Relaxed structures from a DFT study of perovskite BaTiO3 with 1 Ca for Ti and 1 O vacancy in 8 formula units; lowest arrangement found, stress-free

They can include metastable forms, forms that only their symmetry keeps from distorting, and reference structures, such as a clean host or a free molecule. Many lattices were held, and may come from another functional. Learned potentials proposed many of the starting structures, and made any amorphous part.

A crystal, started in the perovskite structure (8 Ba, 1 Ca, 23 O and 7 Ti atoms), relaxed in PBEsol with the lattice free:
39
Lattice="8.1944 0.0016 -0.0001 0.0016 7.8911 0.0014 -0.0001 0.0013 8.2601" pbc="T T T"
Ba 8.165 4.005 0.047
Ba 8.149 7.84 0.036
Ba 4.126 4.023 0.134
Ba 4.128 7.807 0.128
O 2.143 5.907 0.185
O 6.164 5.917 0.16
O 2.114 0.017 2.028
O 4.277 1.976 2.035
O 2.112 3.914 2.03
Ti 6.099 5.916 1.994
O 6.205 0.019 2.076
O 0.072 1.971 2.056
O 6.208 3.934 2.075
O 0.056 5.922 2.082
Ti 1.94 5.936 2.058
O 4.242 5.919 2.113
Ti 1.94 1.978 2.159
Ti 6.104 1.973 2.242
O 2.148 1.968 3.97
Ba 4.044 3.99 4.049
O 2.118 5.909 3.956
O 6.216 1.987 4.09
Ba 0.005 3.99 4.058
O 6.186 5.917 4.147
Ba 4.056 7.837 4.066
Ba 8.184 7.845 4.077
Ti 6.165 5.868 6.006
O 6.234 0.133 6.095
O 1.56 0.329 6.14
O 1.55 3.616 6.14
O 6.222 3.864 6.097
O 4.092 1.976 6.209
Ca 2.009 5.919 6.209
Ti 5.926 1.964 6.275
O 7.973 5.941 6.307
O 4.291 5.952 6.261
Ti 2.233 1.973 6.42
O 6.264 1.991 8.071
O 2.125 1.972 8.247

A crystal, started in the perovskite structure (8 Ba, 1 Ca, 23 O and 7 Ti atoms), relaxed in r2SCAN+rVV10 with the lattice free:
39
Lattice="8.2229 0.0007 0.0027 0.0007 7.9203 0.0016 0.0026 0.0016 8.2945" pbc="T T T"
Ba 8.179 7.87 0.04
Ba 4.138 4.037 0.127
Ba 8.195 4.016 0.051
Ba 4.142 7.838 0.122
O 2.138 5.929 0.191
O 6.188 5.939 0.173
O 2.115 0.016 2.036
O 4.294 1.982 2.05
O 2.112 3.924 2.038
Ti 6.117 5.938 2.005
O 6.225 0.021 2.09
O 0.072 1.978 2.059
O 6.228 3.946 2.089
O 0.057 5.944 2.094
O 4.262 5.941 2.121
Ti 1.941 5.963 2.067
Ti 1.942 1.989 2.168
Ti 6.12 1.98 2.258
O 2.138 1.974 3.978
O 2.119 5.93 3.967
O 6.23 1.994 4.107
Ba 0.011 4.002 4.079
Ba 4.055 4.003 4.075
Ba 4.066 7.868 4.092
Ba 8.218 7.878 4.101
O 6.202 5.937 4.173
Ti 6.19 5.885 6.028
O 6.259 0.14 6.129
O 6.247 3.876 6.13
O 1.602 0.327 6.167
O 4.11 1.984 6.231
O 1.59 3.63 6.168
Ca 2.02 5.94 6.236
Ti 5.948 1.971 6.303
O 4.314 5.969 6.287
O 7.999 5.962 6.32
Ti 2.252 1.98 6.454
O 6.276 1.999 8.1
O 2.135 1.977 8.279

A crystal, started in the perovskite structure (Ba8CaTi7O23), relaxed in LDA with the lattice free:
{"group": "Pm", "cell": {"a": 8.107, "b": 7.834, "c": 8.118, "beta": 90.01}, "sites": [["Ba", "2c", 0.5075, 0.2563, 0.9988], ["Ba", "2c", 0.5077, 0.2569, 0.4956], ["Ba", "2c", 0.9872, 0.2596, 0.5023], ["Ba", "2c", 0.995, 0.2565, 0.9967], ["Ca", "1b", 0.249, 0.5, 0.2453], ["O", "1a", 0.0024, 0, 0.2588], ["O", "1a", 0.0179, 0, 0.7638], ["O", "1a", 0.2489, 0, 0.5006], ["O", "1a", 0.5026, 0, 0.7599], ["O", "1a", 0.5135, 0, 0.262], ["O", "1a", 0.7506, 0, 0.0085], ["O", "1a", 0.7526, 0, 0.5193], ["O", "1b", 0.2378, 0.5, 0.9746], ["O", "1b", 0.2426, 0.5, 0.5221], ["O", "1b", 0.499, 0.5, 0.7539], ["O", "1b", 0.5204, 0.5, 0.2595], ["O", "1b", 0.7457, 0.5, 0.5155], ["O", "1b", 0.7487, 0.5, 0.0053], ["O", "1b", 0.9789, 0.5, 0.262], ["O", "1b", 0.9859, 0.5, 0.7518], ["O", "2c", 0.2564, 0.2108, 0.1912], ["O", "2c", 0.2591, 0.2377, 0.7596], ["O", "2c", 0.7497, 0.2482, 0.7556], ["O", "2c", 0.7534, 0.2467, 0.2572], ["Ti", "1a", 0.2291, 0, 0.2725], ["Ti", "1a", 0.2415, 0, 0.7247], ["Ti", "1a", 0.7331, 0, 0.7447], ["Ti", "1a", 0.7389, 0, 0.2383], ["Ti", "1b", 0.268, 0.5, 0.7524], ["Ti", "1b", 0.7508, 0.5, 0.238], ["Ti", "1b", 0.7585, 0.5, 0.744]]}
